Relaxed surfaces of Cs2Ba3Mo3Re2O20 (I41/a)

Miller indices refer to the conventional cell with roughly a = 5.7 Å, c = 67.1 Å. A slab's termination, or an adsorbate's site, needn't be the most stable one. Unless it was free, the lattice is the bulk crystal's, which may come from another functional.

A (001) slab (6 Ba, 4 Cs, 6 Mo, 40 O and 4 Re atoms), relaxed in r2SCAN:
60
Lattice="5.7181 0 0 0 5.7181 0 0 0 48.0048" pbc="T T F"
O 2.427 2.976 8.248
O 3.291 5.601 8.248
Cs 0 1.43 9.008
Re 2.859 4.289 9.271
O 4.231 3.801 10.219
O 1.487 4.776 10.219
O 4.11 0.714 11.519
O 1.608 2.145 11.519
Mo 2.859 1.43 12.532
Ba 0 4.289 12.515
O 2.119 0.113 13.487
O 3.599 2.746 13.487
O 5.001 0.141 14.637
O 0.717 2.718 14.637
Mo 0 1.43 15.624
Ba 2.859 4.289 15.616
O 1.29 0.71 16.609
O 4.428 2.149 16.609
O 1.319 3.541 17.739
O 4.399 5.037 17.739
Ba 2.859 1.43 18.731
Mo 0 4.289 18.686
O 5 3.042 19.701
O 0.718 5.535 19.701
O 2.406 2.919 21.066
O 3.312 5.658 21.066
Re 2.859 4.289 22.027
Cs 0 1.43 22.217
O 4.185 3.88 23.048
O 1.533 4.697 23.048
O 4.185 1.021 24.956
O 1.533 1.838 24.956
Cs 0 4.289 25.788
Re 2.859 1.43 25.978
O 2.406 0.06 26.939
O 3.312 2.799 26.939
O 5 0.183 28.304
O 0.718 2.676 28.304
Mo 0 1.43 29.319
Ba 2.859 4.289 29.274
O 1.319 0.682 30.266
O 4.399 2.178 30.266
O 1.29 3.569 31.396
O 4.428 5.009 31.396
Ba 2.859 1.43 32.389
Mo 0 4.289 32.38
O 5.001 3 33.368
O 0.717 5.577 33.368
O 2.119 2.972 34.518
O 3.599 5.605 34.518
Ba 0 1.43 35.489
Mo 2.859 4.289 35.472
O 4.11 3.573 36.485
O 1.608 5.005 36.485
O 4.231 0.942 37.786
O 1.487 1.917 37.786
Re 2.859 1.43 38.734
Cs 0 4.289 38.996
O 2.427 0.117 39.757
O 3.291 2.742 39.757

A (118) slab (18 Ba, 12 Cs, 18 Mo, 120 O and 12 Re atoms), relaxed in r2SCAN with the first 82 atoms held:
180
Lattice="8.0865 0 0 4.0433 37.2281 0 0 0 29.6281" pbc="T T F"
O 5.656 31.858 12.381
Mo 7.076 32.922 12.447
Ba 11.119 32.922 12.447
O 3.765 8.243 12.485
O 8.694 13.157 12.561
O 6.428 26.819 12.562
O 3.665 0.088 12.738
O 3.437 11.761 12.841
Ba 5.054 29.24 12.916
Mo 9.097 29.279 12.934
O 9.502 35.077 12.864
O 8.537 16.396 13.005
O 6.701 18.59 12.971
O 10.558 30.308 12.982
O 3.68 3.609 13.138
Cs 3.032 25.222 13.222
O 10.324 22.16 13.27
Re 7.076 25.394 13.305
Re 9.097 20.958 13.41
O 5.849 24.192 13.445
Cs 5.054 21.13 13.493
O 8.449 5.514 13.577
O 5.615 16.044 13.734
O 9.472 27.762 13.745
O 7.636 29.956 13.71
Ba 3.032 17.111 13.799
Mo 7.076 17.073 13.781
O 6.671 11.274 13.851
O 4.65 34.59 13.874
O 8.464 9.035 13.977
O 0.278 0.881 14.23
O 9.745 19.532 14.153
O 7.479 33.195 14.154
Ba 5.054 13.43 14.268
Mo 9.097 13.43 14.268
O 2.43 14.494 14.334
O 7.871 21.597 14.438
O 6.428 2.919 14.57
O 5.687 8.71 14.652
Ba 3.032 9.748 14.737
Mo 7.076 9.786 14.755
O 7.723 25.7 14.883
O 4.68 27.212 14.885
Cs 5.054 5.73 15.043
O 2.299 7.048 14.96
Re 1.011 5.902 15.126
O 1.414 11.924 15.118
O 7.678 14.144 15.06
Re 7.076 1.465 15.231
O 10.716 32.671 15.239
Cs 3.032 1.638 15.314
O 4.452 30.451 15.297
O 5.787 0.319 15.396
O 7.45 17.383 15.472
O 4.407 18.895 15.474
Mo 5.054 34.809 15.602
Ba 9.097 34.847 15.62
O 6.443 35.885 15.705
O 1.659 4.448 15.787
O 4.259 22.999 15.919
O 9.7 30.101 16.023
O 7.809 6.486 16.127
Ba 7.076 31.165 16.089
Mo 11.119 31.165 16.089
O 4.651 11.401 16.203
O 10.472 25.063 16.204
O 11.752 35.56 16.38
O 7.48 10.005 16.483
O 5.459 33.321 16.506
O 4.493 14.639 16.647
O 2.658 16.833 16.612
Mo 5.054 27.522 16.576
Ba 9.097 27.484 16.558
O 6.515 28.551 16.623
O 7.724 1.853 16.78
O 6.281 20.403 16.912
Cs 7.076 23.465 16.864
Re 3.032 23.637 16.947
Re 5.054 19.201 17.052
Cs 9.097 19.373 17.135
O 9.892 22.436 17.087
O 4.406 3.758 17.219
O 4.347 22.954 8.223
O 4.59 26.644 8.363
O 10.327 28.173 8.438
O 4.866 14.761 9.067
Cs 7.49 27.073 9.398
Re 3.341 27.251 9.377
O 4.488 18.269 9.489
O 2.6 20.401 9.537
O 6.562 24.104 9.531
Re 5.351 22.866 9.607
O 6.159 21.321 9.709
O 4.216 7.498 9.835
Cs 9.515 22.994 9.814
O 9.616 17.786 10.031
O 10.558 25.924 10.084
Mo 2.993 18.854 10.222
O 2.618 13.084 10.343
Ba 6.997 18.764 10.289
O 8.824 36.221 10.318
O 4.385 10.799 10.373
O 4.157 2.864 10.474
O 4.093 28.215 10.626
Mo 5.182 15.155 10.693
Ba 9.297 15.234 10.731
O 6.638 16.224 10.693
O 2.196 4.791 11.039
O 1.525 10.524 10.991
O 4.361 23.107 11.005
Mo 2.981 11.548 11.121
Cs 1.067 7.581 11.225
O 6.349 8.76 11.241
Ba 6.986 11.387 11.242
O 8.697 28.876 11.293
Re 4.968 7.698 11.355
O 5.687 13.656 11.545
O 3.701 15.856 11.45
Re 2.942 3.338 11.591
Cs 6.941 3.349 11.564
O 1.694 2.123 11.699
O 8.515 32.283 11.671
O 6.555 34.417 11.662
O 8.425 20.665 11.837
O 5.553 6.152 11.866
O 3.333 19.084 11.949
O 6.589 0.364 12.017
Mo 9.155 36.585 11.959
Ba 5.293 36.646 12.162
O 8.308 24.753 12.282
O 2.329 9.515 17.312
Ba 6.979 15.346 17.327
O 3.58 28.182 17.346
O 5.452 26.015 17.402
O 8.735 32.872 17.447
O 9.591 14.363 17.511
Mo 3.043 15.341 17.469
O 4.172 7.273 17.789
Ba 9.215 11.805 17.826
O 5.753 17.792 17.784
O 3.448 31.432 17.793
Mo 5.122 11.719 17.896
O 8.327 36.272 17.934
O 6.569 12.799 17.984
O 3.812 19.825 18.058
Ba 6.716 7.972 18.157
Mo 2.718 8.13 18.403
O 8.789 25.493 18.361
O 2.55 1.19 18.512
O 1.267 7.089 18.475
O 3.74 23.965 18.494
O 6.327 5.29 18.672
O 5.559 10.221 18.703
O 3.697 12.382 18.665
Cs 1.101 4.049 18.799
Re 5.119 4.036 18.775
O 6.428 30.952 18.804
O 8.371 28.725 18.914
Re 7.132 36.865 19.049
O 3.501 15.771 19.058
Ba 5.107 33.213 19.113
Cs 11.029 37.03 19.14
Mo 9.127 33.07 19.188
O 5.72 35.844 19.169
O 5.918 2.607 19.316
O 10.584 34.081 19.369
Ba 10.859 29.374 19.609
O 5.426 28.397 19.673
Mo 6.901 29.448 19.662
O 3.887 4.456 19.894
O 7.709 33.817 19.91
O 2.99 8.748 19.976
Ba 4.977 25.901 20.044
O 9.455 31.525 19.959
Mo 9.07 25.715 20.103
O 10.497 26.85 20.327
O 7.881 37.074 20.569
O 9.543 24.203 20.757
O 7.499 26.176 20.804
O 7.228 29.844 21.285

A (105) slab (12 Ba, 8 Cs, 12 Mo, 80 O and 8 Re atoms), relaxed in r2SCAN with the first 56 atoms held:
120
Lattice="5.7181 0 0 -2.859 36.4515 0 0 0 25.7738" pbc="T T F"
O 2.969 19.232 10.71
Re 1.43 10.242 10.797
O 0.104 11.343 10.822
Mo 1.43 24.837 10.803
Mo 4.289 3.226 10.914
O 3.571 7.616 11.033
Mo 4.289 18.068 11.026
Re -1.43 32.662 11.031
O 2.92 33.724 10.991
O 1.02 29.449 11.102
O 3.57 22.416 11.172
O 0.682 0.757 11.295
O 0.976 15.344 11.353
O 2.755 11.022 11.574
O 0.682 23.448 11.645
O 3.57 1.813 11.713
O 0.976 8.821 11.68
O 3.571 16.646 11.775
O -0.061 33.369 11.825
O 2.676 25.489 11.861
O -1.839 31.203 11.85
O -0.141 3.853 11.963
Ba 1.43 6.09 12.135
O -0.11 18.646 12.084
Ba 1.43 20.892 12.229
Cs -1.43 28.083 12.187
Cs 4.289 13.7 12.272
Ba 1.43 35.694 12.324
Ba -1.43 23.755 13.45
Ba 1.43 2.105 13.544
Cs 4.289 9.297 13.502
Ba 1.43 16.907 13.639
Cs 1.43 31.365 13.587
O 2.969 4.351 13.69
O 3 19.144 13.811
O 0.061 26.08 13.948
O 1.839 28.246 13.924
O 3.042 33.96 13.913
O 5.006 6.351 13.999
O 1.883 14.176 14.094
O -0.711 21.184 14.061
O -0.682 36 14.129
O 0.104 11.975 14.199
O 1.883 7.653 14.421
O 2.177 22.24 14.478
O 5.007 0.581 14.602
Mo 4.289 4.929 14.748
O -0.712 15.381 14.741
Re 1.43 26.786 14.742
O -1.02 30 14.671
O 2.798 25.724 14.783
Mo -1.43 19.77 14.859
O 2.755 11.654 14.952
Re 1.43 12.755 14.976
Mo -1.43 34.612 14.971
O -0.11 3.765 15.064
Cs 4.325 11.459 8.308
Cs 1.438 33.898 8.29
O 3.254 6.3 8.409
O 3.132 21.191 8.544
Ba 1.494 4.339 8.571
O 1.75 30.541 8.622
O 4.854 8.653 8.72
Ba 1.449 19.084 8.68
Ba -1.428 25.895 8.669
O -0.052 28.38 8.68
O -2.387 36.016 8.653
O -0.82 23.43 8.797
O 0.013 14.362 8.896
O 1.925 16.46 8.858
O 2.12 1.88 8.967
O 1.854 9.953 9.152
O 2.116 24.596 9.191
O 4.985 2.951 9.336
O 2.671 27.973 9.333
Re 1.338 29.092 9.438
O -1.001 32.284 9.409
Mo 4.342 7.183 9.493
O -0.718 17.704 9.455
O 2.626 13.836 9.631
Mo -1.424 21.979 9.601
Mo 1.534 0.406 9.746
Re 1.383 15.027 9.69
O 0.077 6.146 9.819
O -0.052 20.852 9.844
O 0.023 35.74 10.073
O 0.151 26.06 10.628
O 2.972 4.418 10.719
O -0.113 18.579 15.055
O -0.151 33.388 15.146
O -0.023 23.709 15.701
O 2.911 2.145 15.93
O 2.783 16.851 15.955
Mo 1.325 22.591 16.028
Re 1.476 7.97 16.084
O 0.233 9.161 16.143
Mo 4.283 1.017 16.173
O 3.577 5.293 16.319
Mo 4.235 15.814 16.28
Re -1.338 30.356 16.336
O 3.592 20.046 16.438
O 1.001 27.165 16.365
O 3.047 31.476 16.44
O 1.005 13.044 16.621
O -2.116 34.852 16.583
O 0.739 21.116 16.807
O 0.934 6.537 16.916
O 2.846 8.635 16.878
O 0.82 36.018 16.977
Ba 1.41 3.913 17.093
O 3.724 14.343 17.054
O 2.387 23.432 17.121
O 0.052 31.068 17.094
Ba 1.428 33.553 17.104
O 5.445 1.806 17.23
Ba 1.365 18.658 17.203
O -1.75 28.907 17.152
O -0.395 16.696 17.365
Cs 4.253 11.537 17.466
Cs -1.438 25.55 17.484
